Relaxed surfaces of TiHf2N3 (I4/mmm)

Miller indices refer to the conventional cell with roughly a = 3.1 Å, c = 13.4 Å. A slab's termination, or an adsorbate's site, needn't be the most stable one. Unless it was free, the lattice is the bulk crystal's, which may come from another functional.

A (001) slab (4 Hf, 6 N and 2 Ti atoms), relaxed in r2SCAN:
12
Lattice="3.1419 0 0 0 3.1419 0 0 0 26.1987" pbc="T T F"
N 0 0 7.477
Hf 1.571 1.571 7.673
N 1.571 1.571 9.726
Ti 0 0 9.78
Hf 1.571 1.571 11.88
N 0 0 12.008
N 1.571 1.571 14.191
Hf 0 0 14.319
Ti 1.571 1.571 16.418
N 0 0 16.473
Hf 0 0 18.526
N 1.571 1.571 18.721

A (110) slab (10 Hf, 15 N and 5 Ti atoms), relaxed in r2SCAN:
30
Lattice="4.4434 0 0 -2.2217 6.7061 0 0 0 23.8867" pbc="T T F"
N 2.222 0 7.439
N 0 2.233 7.446
N 2.222 4.473 7.446
Hf 2.222 2.152 7.581
Hf 0 4.554 7.581
Ti 0 0 7.717
Ti 2.222 0 9.698
Hf 0 2.134 9.722
N 2.222 2.248 9.704
N 0 4.458 9.704
Hf 2.222 4.572 9.722
N 0 0 9.8
Ti 0 0 11.943
N 2.222 0 11.943
Hf 2.222 2.13 11.943
N 0 2.253 11.943
N 2.222 4.453 11.943
Hf 0 4.576 11.943
N 0 0 14.086
Ti 2.222 0 14.188
Hf 0 2.134 14.164
N 2.222 2.248 14.183
N 0 4.458 14.183
Hf 2.222 4.572 14.164
Ti 0 0 16.17
Hf 2.222 2.152 16.306
Hf 0 4.554 16.306
N 2.222 0 16.447
N 0 2.233 16.441
N 2.222 4.473 16.441
